Relaxed structures from a DFT study of the aqueous cleavage of the Sc-N bond of Sc(OH)2(H2O)-NHSc(OH)2(H2O) (a cluster model of ScN) by OH⁻; 3 further explicit waters, hydrolysis

They can include metastable forms and fragments. Learned potentials proposed many of the starting structures.

The reactants' complex (16 H, 1 N, 10 O and 2 Sc atoms, charge -1, singlet), relaxed in B3LYP-D4 in a continuum of water:
29
pbc="F F F"
O 2.976 -0.213 -0.114
Sc 1.557 0.069 -1.54
O 1.321 2.053 -1.104
O -0.301 0.365 -2.808
N 0.172 -1.341 -0.604
Sc -1.389 -0.412 0.682
O -0.436 -1.044 2.411
O -2.793 -1.841 0.644
O -2.106 0.569 -1.027
O 2.539 -0.485 -3.182
O 1.918 0.221 2.374
O -0.162 1.487 1.017
O -2.836 0.86 1.986
H -0.471 -1.983 2.636
H 2.083 2.521 -0.736
H -0.293 1.153 -3.371
H -1.096 0.48 -2.154
H 0.679 -2.032 -0.045
H 3.497 -1.028 -0.109
H -2.9 -2.466 1.374
H -2.998 0.353 -1.333
H 1.122 -0.378 2.439
H 3.492 -0.649 -3.17
H -0.317 -1.878 -1.326
H 2.326 0.021 1.489
H 0.321 1.814 0.196
H 0.581 1.245 1.618
H -2.706 1.82 1.937
H -3.781 0.719 1.818

The products' complex (16 H, 1 N, 10 O and 2 Sc atoms, charge -1, singlet), relaxed in B3LYP-D4 in a continuum of water:
29
pbc="F F F"
O 2.233 -3.373 -0.668
Sc 1.242 -1.679 -0.726
O 0.302 -1.694 -2.514
O 1.738 -1.083 1.354
N -0.818 -1.983 0.222
Sc -0.688 1.967 1.083
O 1.098 1.319 1.884
O -2.008 0.703 0.161
O -1.714 1.937 2.82
O 2.331 -0.02 -1.17
O -0.844 3.927 0.681
O 0.463 1.817 -0.872
O -1.396 0.464 -2.451
H 1.193 1.449 2.838
H -0.231 -2.463 -2.761
H 1.407 -1.635 2.077
H 1.487 -0.105 1.599
H -1.418 -2.605 -0.324
H 2.306 -4 -1.4
H -2.901 0.621 0.522
H -1.441 2.465 3.582
H -1.292 -1.06 0.251
H 2.624 0.086 -2.086
H -0.808 -2.344 1.178
H -1.38 4.479 1.267
H 1.234 1.172 -0.941
H -0.148 1.511 -1.582
H -0.815 -0.339 -2.5
H -1.754 0.467 -1.524
